Relaxed structures: P63/mcm Ta5N6(0001) on P-31m CaSb2O6(11-20)

2 cells of Ta5N6(0001) on 1 of CaSb2O6(11-20), with [11-20] along [0001]; the film is strained by +1.5% and −3.6% in the plane and +0.8% along its normal. The learned potential PET-MAD placed the film on the substrate, for up to three pairs of terminations. DFT then relaxed up to 6 Å on each side of the interface, with the rest of the substrate held and the rest of the film rigid, and the same atoms of each slab alone.

The interface (7 Ca, 36 N, 42 O, 14 Sb and 30 Ta atoms), relaxed in r2SCAN+rVV10:
129
Lattice="4.9894 0 0 0 9.0983 0 0 0 48" pbc="T T F"
O 1.405 1.649 6.861
O 1.406 7.446 6.859
O 1.211 4.548 7.091
Sb 2.191 3.011 7.847
Sb 2.193 6.086 7.845
Ca 0.143 9.097 7.821
O 3.436 4.547 8.307
O 3.523 1.754 8.767
O 3.524 7.341 8.767
O 1.326 2.902 9.61
O 1.325 6.196 9.607
O 1.399 0 9.786
Sb 2.5 1.523 10.465
Ca 4.902 4.549 10.47
Sb 2.499 7.574 10.464
O 3.602 9.097 11.137
O 3.588 2.873 11.444
O 3.586 6.223 11.443
O 1.403 1.674 12.137
O 1.403 7.425 12.137
O 1.403 4.549 12.409
Ca 0 0 13.103
Sb 2.495 3.033 13.103
Sb 2.495 6.065 13.103
O 3.586 4.549 13.797
O 3.586 1.674 14.069
O 3.586 7.425 14.069
O 1.403 2.876 14.763
O 1.403 6.223 14.763
O 1.403 0 15.036
Sb 2.495 1.516 15.73
Ca 0 4.549 15.73
Sb 2.495 7.582 15.73
O 3.586 0 16.424
O 3.586 2.876 16.696
O 3.586 6.223 16.696
O 1.403 1.674 17.39
O 1.403 7.425 17.39
O 1.403 4.549 17.662
Ca 0 0 18.356
Sb 2.495 3.033 18.356
Sb 2.495 6.065 18.356
O 3.586 4.549 19.05
O 3.626 7.401 19.294
O 3.613 1.734 19.351
O 1.418 2.893 20.035
O 1.475 6.186 20.082
O 1.441 9.092 20.344
Ca 4.949 4.48 20.891
Sb 2.53 1.563 21.021
Sb 2.593 7.58 20.973
O 3.714 0.038 21.493
O 3.825 6.238 21.927
O 3.546 2.952 22.071
O 1.464 1.64 22.652
O 1.774 7.47 22.736
Ca 0.163 9.007 23.15
Sb 3.075 6.209 23.762
Sb 2.677 2.787 23.941
O 1.429 5.43 24.271
O 3.736 1.216 24.401
O 4.069 4.591 24.354
O 3.902 7.703 24.583
Ta 0.582 4.681 25.942
Ta 3.259 0.029 25.997
N 2.362 1.506 26.998
N 4.804 3.171 26.994
N 2.244 4.603 27.014
N 4.828 6.07 27.033
N 2.328 7.698 27.033
N 4.809 0.031 27.056
Ta 4.035 1.62 28.33
Ta 1.5 3.033 28.297
Ta 3.921 4.615 28.343
Ta 1.534 6.157 28.332
Ta 1.467 0.073 28.351
Ta 3.998 7.573 28.356
N 4.812 0.036 29.704
N 2.332 1.569 29.677
N 4.821 3.113 29.682
N 2.299 4.574 29.684
N 4.818 6.11 29.698
N 2.329 7.66 29.7
Ta 3.145 0.087 30.889
Ta 3.132 3.058 30.926
Ta 0.639 4.625 30.877
Ta 0.648 7.607 30.936
N 1.478 0.027 32.194
N 3.937 1.565 32.187
N 1.477 3.112 32.195
N 3.972 4.576 32.194
N 1.442 6.114 32.187
N 3.971 7.662 32.195
Ta 4.812 0.086 33.538
Ta 2.255 1.568 33.536
Ta 4.813 3.049 33.534
Ta 2.317 4.635 33.538
Ta 4.75 6.117 33.536
Ta 2.318 7.598 33.534
N 1.477 0.023 34.877
N 3.936 1.567 34.886
N 1.477 3.111 34.879
N 3.972 4.572 34.877
N 1.441 6.116 34.886
N 3.972 7.661 34.879
Ta 3.147 0.053 36.173
Ta 3.146 3.075 36.183
Ta 0.652 4.602 36.173
Ta 0.652 7.624 36.183
N 2.344 1.558 37.442
N 4.838 6.107 37.442
N 4.806 0.038 37.453
N 4.832 3.102 37.454
N 2.312 4.587 37.453
N 2.337 7.651 37.454
Ta 1.456 0.066 38.767
Ta 4.031 1.604 38.786
Ta 1.512 3.029 38.782
Ta 3.95 4.615 38.767
Ta 1.536 6.153 38.786
Ta 4.007 7.578 38.782
N 4.785 0.043 40.138
N 2.357 1.516 40.142
N 4.832 3.142 40.139
N 2.291 4.592 40.138
N 4.852 6.065 40.142
N 2.337 7.691 40.139
Ta 3.144 0.047 41.064
Ta 0.65 4.596 41.064

The strained slab of P63/mcm Ta5N6(0001) alone (36 N and 30 Ta atoms), relaxed in r2SCAN+rVV10:
66
Lattice="4.9894 0 0 0 9.0983 0 0 0 28.8" pbc="T T F"
Ta 3.162 0.047 6.91
Ta 0.667 4.596 6.91
N 4.819 0.034 7.833
N 2.368 1.525 7.836
N 4.839 3.132 7.836
N 2.324 4.583 7.834
N 4.863 6.074 7.836
N 2.344 7.681 7.836
Ta 1.465 0.065 9.196
Ta 4.058 1.605 9.183
Ta 1.534 3.016 9.178
Ta 3.959 4.614 9.196
Ta 1.563 6.154 9.183
Ta 4.028 7.565 9.178
N 4.814 0.023 10.531
N 2.364 1.552 10.528
N 4.845 3.112 10.527
N 2.319 4.572 10.531
N 4.859 6.101 10.528
N 2.35 7.661 10.527
Ta 3.158 0.067 11.764
Ta 3.161 3.055 11.798
Ta 0.663 4.616 11.764
Ta 0.666 7.604 11.798
N 1.495 0.021 13.058
N 3.954 1.559 13.05
N 1.494 3.107 13.058
N 3.989 4.571 13.058
N 1.459 6.108 13.05
N 3.989 7.656 13.058
Ta 4.829 0.08 14.401
Ta 2.272 1.562 14.4
Ta 4.83 3.043 14.398
Ta 2.334 4.63 14.401
Ta 4.767 6.112 14.4
Ta 2.335 7.592 14.398
N 1.494 0.018 15.74
N 3.953 1.562 15.749
N 1.495 3.106 15.743
N 3.989 4.567 15.74
N 1.458 6.111 15.749
N 3.989 7.655 15.743
Ta 3.164 0.047 17.036
Ta 3.163 3.069 17.046
Ta 0.669 4.597 17.036
Ta 0.669 7.618 17.046
N 4.823 0.032 18.316
N 2.361 1.552 18.305
N 4.849 3.096 18.317
N 2.329 4.582 18.316
N 4.856 6.102 18.305
N 2.355 7.645 18.317
Ta 1.473 0.06 19.63
Ta 4.048 1.598 19.649
Ta 1.529 3.023 19.646
Ta 3.967 4.609 19.63
Ta 1.553 6.147 19.649
Ta 4.024 7.572 19.646
N 4.803 0.037 21.001
N 2.374 1.51 21.006
N 4.849 3.137 21.003
N 2.308 4.586 21.001
N 4.869 6.059 21.006
N 2.354 7.686 21.003
Ta 3.162 0.041 21.927
Ta 0.667 4.591 21.927
